Relaxed structures from a DFT study of SiH2CH3 adsorbed on Si-terminated NbSi2(10-12)

They can include metastable forms and reference structures, such as a clean host or a free molecule. Learned potentials proposed many of the starting structures, and made any amorphous part.

A slab (CH5Nb27Si61), relaxed in rev-vdW-DF2 with the first 45 atoms held:
94
Lattice="14.3393 0 0 -4.658 10.7008 0 0 0 25" pbc="T T F"
Si 10.837 1.617 6
Si 6.56 2.243 6.037
Si -0.275 5.184 6
Si 9.787 5.81 6.037
Si 2.952 8.751 6
Si -1.325 9.377 6.037
Si 13.782 0.504 6.487
Si 2.67 4.071 6.487
Si 5.897 7.638 6.487
Nb 8.364 0.541 6.881
Si 4.105 1.081 6.863
Nb 11.592 4.108 6.881
Si 7.332 4.648 6.863
Nb 0.479 7.674 6.881
Si 10.559 8.215 6.863
Nb 0.284 2.986 7.313
Nb 3.511 6.553 7.313
Nb 6.738 10.12 7.313
Nb 1.702 0.082 7.744
Nb 4.929 3.648 7.744
Nb 8.156 7.215 7.744
Si 9.119 3.031 7.763
Si -1.993 6.598 7.763
Si 1.234 10.165 7.763
Si 12.238 1.901 8.138
Si 1.126 5.468 8.138
Si 4.353 9.035 8.138
Si 6.803 2.023 8.588
Si 2.526 2.649 8.626
Si 10.03 5.59 8.588
Si 5.753 6.216 8.626
Si -1.082 9.157 8.588
Si 8.981 9.783 8.626
Si 9.748 0.911 9.076
Si -1.364 4.478 9.076
Si 1.863 8.045 9.076
Nb 4.331 0.947 9.47
Si 0.071 1.487 9.451
Nb 7.558 4.514 9.47
Si 3.298 5.054 9.451
Nb 10.785 8.081 9.47
Si 6.525 8.621 9.451
Nb 10.589 3.393 9.901
Nb -0.523 6.96 9.901
Nb 2.704 10.526 9.901
Nb 12.003 0.495 10.308
Si 5.095 3.436 10.316
Nb 0.9 4.053 10.306
Si 8.311 6.992 10.32
Nb 4.12 7.625 10.306
Si -2.795 10.562 10.34
Si 8.218 2.304 10.71
Si 11.448 5.87 10.709
Si 0.331 9.442 10.719
Si 12.83 3.076 11.186
Si 1.717 6.638 11.176
Si 9.174 9.553 11.213
Si 4.952 10.204 11.175
Si 2.727 2.412 11.3
Si 5.954 5.998 11.251
Si 8.939 4.898 11.708
Si -2.181 8.463 11.716
Si 5.671 1.325 11.768
Nb 0.29 1.383 12.031
Nb 3.527 4.969 12.023
Nb 6.765 8.517 12.033
Si 10.465 1.898 12.21
Si -0.658 5.462 12.207
Si 2.603 9.011 12.177
Nb 6.599 3.773 12.398
Nb 9.81 7.337 12.407
Nb 3.344 0.178 12.484
Si 12.267 0.22 12.947
Nb 7.965 0.883 12.861
Si 1.144 3.796 12.932
Nb 11.192 4.456 12.866
Si 4.398 7.353 12.949
Nb 0.083 8.004 12.864
Si 4.223 2.76 13.241
Si 7.421 6.202 13.207
Si -3.772 9.768 13.196
Si 12.771 2.576 13.579
Si 8.919 3.289 13.591
Si 1.704 6.169 13.575
Si -2.19 6.856 13.601
Si 4.931 9.734 13.57
Si 1.113 10.331 13.587
H 2.951 0.097 14.472
Si 3.458 1.488 15.051
H 1.066 2.031 15.529
H 4.603 1.099 15.929
C 2.009 2.087 16.088
H 2.162 3.13 16.404
H 1.929 1.459 16.988

A slab (CH5Nb27Si61), relaxed in rev-vdW-DF2 with the first 45 atoms held:
94
Lattice="14.3393 0 0 -4.658 10.7008 0 0 0 25" pbc="T T F"
Si 10.837 1.617 6
Si 6.56 2.243 6.037
Si -0.275 5.184 6
Si 9.787 5.81 6.037
Si 2.952 8.751 6
Si -1.325 9.377 6.037
Si 13.782 0.504 6.487
Si 2.67 4.071 6.487
Si 5.897 7.638 6.487
Nb 8.364 0.541 6.881
Si 4.105 1.081 6.863
Nb 11.592 4.108 6.881
Si 7.332 4.648 6.863
Nb 0.479 7.674 6.881
Si 10.559 8.215 6.863
Nb 0.284 2.986 7.313
Nb 3.511 6.553 7.313
Nb 6.738 10.12 7.313
Nb 1.702 0.082 7.744
Nb 4.929 3.648 7.744
Nb 8.156 7.215 7.744
Si 9.119 3.031 7.763
Si -1.993 6.598 7.763
Si 1.234 10.165 7.763
Si 12.238 1.901 8.138
Si 1.126 5.468 8.138
Si 4.353 9.035 8.138
Si 6.803 2.023 8.588
Si 2.526 2.649 8.626
Si 10.03 5.59 8.588
Si 5.753 6.216 8.626
Si -1.082 9.157 8.588
Si 8.981 9.783 8.626
Si 9.748 0.911 9.076
Si -1.364 4.478 9.076
Si 1.863 8.045 9.076
Nb 4.331 0.947 9.47
Si 0.071 1.487 9.451
Nb 7.558 4.514 9.47
Si 3.298 5.054 9.451
Nb 10.785 8.081 9.47
Si 6.525 8.621 9.451
Nb 10.589 3.393 9.901
Nb -0.523 6.96 9.901
Nb 2.704 10.526 9.901
Nb 12.004 0.486 10.303
Si 5.077 3.436 10.348
Nb 0.889 4.056 10.306
Si 8.328 6.998 10.316
Nb 4.13 7.621 10.344
Si -2.808 10.556 10.318
Si 8.225 2.304 10.719
Si 11.443 5.869 10.709
Si 0.341 9.429 10.706
Si 2.699 2.414 11.236
Si 12.829 3.052 11.17
Si 6.021 6.008 11.175
Si 1.735 6.636 11.202
Si 4.937 10.206 11.189
Si 9.192 9.566 11.251
Si 5.736 1.302 11.684
Si 8.91 4.877 11.746
Si -2.18 8.452 11.704
Nb 0.298 1.372 12.038
Nb 6.775 8.55 12.015
Si 10.464 1.896 12.205
Nb 3.547 4.933 12.186
Si -0.666 5.469 12.19
Si 2.571 9.019 12.228
Nb 3.357 0.178 12.391
Nb 9.818 7.332 12.408
Nb 6.541 3.79 12.483
Si 12.261 0.245 12.939
Nb 7.973 0.882 12.873
Si 1.098 3.783 12.941
Nb 11.184 4.449 12.862
Nb 0.07 8.014 12.867
Si 4.459 7.472 12.965
Si 4.159 2.508 13.184
Si 7.415 6.318 13.201
Si -3.687 9.757 13.214
Si 12.817 2.614 13.569
Si 8.944 3.259 13.616
Si 1.586 6.112 13.604
Si -2.2 6.851 13.597
Si 4.992 9.801 13.611
Si 1.041 10.41 13.602
H 3.719 4.728 14.05
Si 5.308 5.377 14.171
H 5.97 3.793 14.317
C 5.144 5.662 16.028
H 4.5 6.53 16.225
H 4.705 4.777 16.512
H 6.136 5.849 16.464

A slab (CH5Nb27Si61), relaxed in rev-vdW-DF2 with the first 45 atoms held:
94
Lattice="14.3393 0 0 -4.658 10.7008 0 0 0 25" pbc="T T F"
Si 10.837 1.617 6
Si 6.56 2.243 6.037
Si -0.275 5.184 6
Si 9.787 5.81 6.037
Si 2.952 8.751 6
Si -1.325 9.377 6.037
Si 13.782 0.504 6.487
Si 2.67 4.071 6.487
Si 5.897 7.638 6.487
Nb 8.364 0.541 6.881
Si 4.105 1.081 6.863
Nb 11.592 4.108 6.881
Si 7.332 4.648 6.863
Nb 0.479 7.674 6.881
Si 10.559 8.215 6.863
Nb 0.284 2.986 7.313
Nb 3.511 6.553 7.313
Nb 6.738 10.12 7.313
Nb 1.702 0.082 7.744
Nb 4.929 3.648 7.744
Nb 8.156 7.215 7.744
Si 9.119 3.031 7.763
Si -1.993 6.598 7.763
Si 1.234 10.165 7.763
Si 12.238 1.901 8.138
Si 1.126 5.468 8.138
Si 4.353 9.035 8.138
Si 6.803 2.023 8.588
Si 2.526 2.649 8.626
Si 10.03 5.59 8.588
Si 5.753 6.216 8.626
Si -1.082 9.157 8.588
Si 8.981 9.783 8.626
Si 9.748 0.911 9.076
Si -1.364 4.478 9.076
Si 1.863 8.045 9.076
Nb 4.331 0.947 9.47
Si 0.071 1.487 9.451
Nb 7.558 4.514 9.47
Si 3.298 5.054 9.451
Nb 10.785 8.081 9.47
Si 6.525 8.621 9.451
Nb 10.589 3.393 9.901
Nb -0.523 6.96 9.901
Nb 2.704 10.526 9.901
Nb 12.002 0.494 10.3
Si 5.085 3.426 10.32
Nb 0.897 4.063 10.315
Si 8.309 6.985 10.319
Nb 4.125 7.619 10.309
Si -2.788 10.565 10.334
Si 8.222 2.313 10.7
Si 11.436 5.874 10.706
Si 0.322 9.431 10.743
Si 2.729 2.414 11.235
Si 12.836 3.062 11.177
Si 1.733 6.631 11.164
Si 9.169 9.548 11.185
Si 4.959 10.191 11.161
Si 5.958 5.996 11.253
Si 5.698 1.337 11.722
Si 8.924 4.898 11.714
Si -2.195 8.483 11.716
Nb 0.293 1.376 12.032
Nb 3.541 4.948 12.038
Nb 6.766 8.511 12.035
Si 10.473 1.894 12.2
Si -0.625 5.426 12.193
Si 2.585 9.015 12.169
Nb 6.579 3.771 12.413
Nb 9.801 7.348 12.413
Nb 3.342 0.208 12.504
Nb 8.007 0.905 12.832
Si 12.27 0.208 12.937
Nb 11.187 4.423 12.853
Si 4.388 7.379 12.95
Nb 0.069 7.995 12.92
Si 1.174 3.746 12.96
Si 4.161 2.676 13.211
Si 7.408 6.203 13.222
Si -3.853 9.795 13.205
Si 1.689 6.111 13.548
Si -2.234 6.751 13.49
Si 12.766 2.558 13.575
Si 8.92 3.289 13.591
Si 4.977 9.768 13.559
Si 1.221 10.465 13.63
H -1.917 10.407 14.303
H -0.765 8.202 14.666
Si -0.521 9.8 14.866
C -0.753 9.984 16.713
H 3.905 0.349 16.981
H -1.712 9.538 17.018
H 0.062 9.478 17.249

A slab (CH5Nb27Si61), relaxed in rev-vdW-DF2 with the first 45 atoms held:
94
Lattice="14.3393 0 0 -4.658 10.7008 0 0 0 25" pbc="T T F"
Si 10.837 1.617 6
Si 6.56 2.243 6.037
Si -0.275 5.184 6
Si 9.787 5.81 6.037
Si 2.952 8.751 6
Si -1.325 9.377 6.037
Si 13.782 0.504 6.487
Si 2.67 4.071 6.487
Si 5.897 7.638 6.487
Nb 8.364 0.541 6.881
Si 4.105 1.081 6.863
Nb 11.592 4.108 6.881
Si 7.332 4.648 6.863
Nb 0.479 7.674 6.881
Si 10.559 8.215 6.863
Nb 0.284 2.986 7.313
Nb 3.511 6.553 7.313
Nb 6.738 10.12 7.313
Nb 1.702 0.082 7.744
Nb 4.929 3.648 7.744
Nb 8.156 7.215 7.744
Si 9.119 3.031 7.763
Si -1.993 6.598 7.763
Si 1.234 10.165 7.763
Si 12.238 1.901 8.138
Si 1.126 5.468 8.138
Si 4.353 9.035 8.138
Si 6.803 2.023 8.588
Si 2.526 2.649 8.626
Si 10.03 5.59 8.588
Si 5.753 6.216 8.626
Si -1.082 9.157 8.588
Si 8.981 9.783 8.626
Si 9.748 0.911 9.076
Si -1.364 4.478 9.076
Si 1.863 8.045 9.076
Nb 4.331 0.947 9.47
Si 0.071 1.487 9.451
Nb 7.558 4.514 9.47
Si 3.298 5.054 9.451
Nb 10.785 8.081 9.47
Si 6.525 8.621 9.451
Nb 10.589 3.393 9.901
Nb -0.523 6.96 9.901
Nb 2.704 10.526 9.901
Nb 12.008 0.496 10.302
Si 5.076 3.417 10.32
Nb 0.894 4.061 10.309
Si 8.323 7 10.347
Nb 4.109 7.63 10.302
Si -2.8 10.556 10.324
Si 8.221 2.297 10.708
Si 11.449 5.866 10.716
Si 0.341 9.434 10.707
Si 12.829 3.071 11.18
Si 5.909 5.973 11.189
Si 1.721 6.632 11.18
Si 9.182 9.559 11.223
Si 4.957 10.189 11.179
Si 2.721 2.424 11.255
Si 5.719 1.316 11.701
Si 8.964 4.868 11.692
Si -2.165 8.422 11.698
Nb 0.295 1.389 12.037
Nb 3.527 4.939 12.037
Nb 6.779 8.51 12.101
Si 10.449 1.909 12.218
Si -0.645 5.457 12.218
Si 2.582 9.029 12.216
Nb 3.376 0.198 12.401
Nb 6.577 3.747 12.408
Nb 9.782 7.358 12.501
Si 12.218 0.303 12.899
Nb 7.972 0.877 12.864
Si 1.16 3.796 12.948
Nb 11.191 4.455 12.873
Si 4.372 7.349 12.932
Nb 0.08 8.017 12.867
Si 7.339 6.111 13.117
Si -3.606 9.832 13.115
Si 4.202 2.622 13.203
Si 12.825 2.631 13.588
Si 8.919 3.286 13.613
Si 1.692 6.168 13.576
Si -2.171 6.853 13.608
Si 4.93 9.732 13.593
Si 1.045 10.421 13.603
H 9.421 7.444 14.432
Si 8.019 8.251 14.518
H 7.358 7.174 15.37
H 8.998 10.405 15.454
C 8.384 9.575 15.83
H 7.43 9.984 16.198
H 8.907 9.095 16.671

A slab (CH5Nb27Si61), relaxed in rev-vdW-DF2 with the first 45 atoms held:
94
Lattice="14.3393 0 0 -4.658 10.7008 0 0 0 25" pbc="T T F"
Si 10.837 1.617 6
Si 6.56 2.243 6.037
Si -0.275 5.184 6
Si 9.787 5.81 6.037
Si 2.952 8.751 6
Si -1.325 9.377 6.037
Si 13.782 0.504 6.487
Si 2.67 4.071 6.487
Si 5.897 7.638 6.487
Nb 8.364 0.541 6.881
Si 4.105 1.081 6.863
Nb 11.592 4.108 6.881
Si 7.332 4.648 6.863
Nb 0.479 7.674 6.881
Si 10.559 8.215 6.863
Nb 0.284 2.986 7.313
Nb 3.511 6.553 7.313
Nb 6.738 10.12 7.313
Nb 1.702 0.082 7.744
Nb 4.929 3.648 7.744
Nb 8.156 7.215 7.744
Si 9.119 3.031 7.763
Si -1.993 6.598 7.763
Si 1.234 10.165 7.763
Si 12.238 1.901 8.138
Si 1.126 5.468 8.138
Si 4.353 9.035 8.138
Si 6.803 2.023 8.588
Si 2.526 2.649 8.626
Si 10.03 5.59 8.588
Si 5.753 6.216 8.626
Si -1.082 9.157 8.588
Si 8.981 9.783 8.626
Si 9.748 0.911 9.076
Si -1.364 4.478 9.076
Si 1.863 8.045 9.076
Nb 4.331 0.947 9.47
Si 0.071 1.487 9.451
Nb 7.558 4.514 9.47
Si 3.298 5.054 9.451
Nb 10.785 8.081 9.47
Si 6.525 8.621 9.451
Nb 10.589 3.393 9.901
Nb -0.523 6.96 9.901
Nb 2.704 10.526 9.901
Nb 12.005 0.494 10.313
Si 5.087 3.431 10.318
Nb 0.895 4.064 10.314
Si 8.306 6.988 10.314
Nb 4.118 7.628 10.307
Si -2.8 10.559 10.319
Si 8.218 2.305 10.708
Si 11.447 5.853 10.7
Si 0.337 9.441 10.728
Si 12.838 3.069 11.186
Si 1.72 6.638 11.162
Si 9.179 9.57 11.239
Si 4.952 10.199 11.177
Si 2.721 2.44 11.26
Si 5.953 6.001 11.256
Si 5.717 1.341 11.684
Si 8.932 4.894 11.708
Si -2.149 8.457 11.729
Nb 0.312 1.387 12.033
Nb 3.54 4.948 12.028
Nb 6.768 8.515 12.034
Si 10.455 1.885 12.207
Si -0.669 5.484 12.224
Si 2.571 9.04 12.209
Nb 3.353 0.218 12.399
Nb 6.582 3.775 12.402
Nb 9.79 7.35 12.392
Nb 11.183 4.425 12.847
Nb 7.963 0.878 12.861
Si 4.382 7.37 12.936
Nb 0.118 8.033 12.924
Si 12.275 0.202 12.956
Si 1.134 3.79 12.957
Si 4.217 2.64 13.196
Si 7.441 6.21 13.2
Si -3.704 9.797 13.194
Si 1.751 6.149 13.531
Si 12.757 2.541 13.575
Si 8.91 3.287 13.594
Si -2.308 6.787 13.604
Si 4.929 9.738 13.576
Si 1.031 10.499 13.595
H 0.159 8.36 14.907
Si -1.13 7.605 15.442
H -0.167 5.385 16.009
H -1.822 8.711 16.166
C -0.516 6.252 16.588
H -1.329 5.919 17.25
H 0.316 6.621 17.207
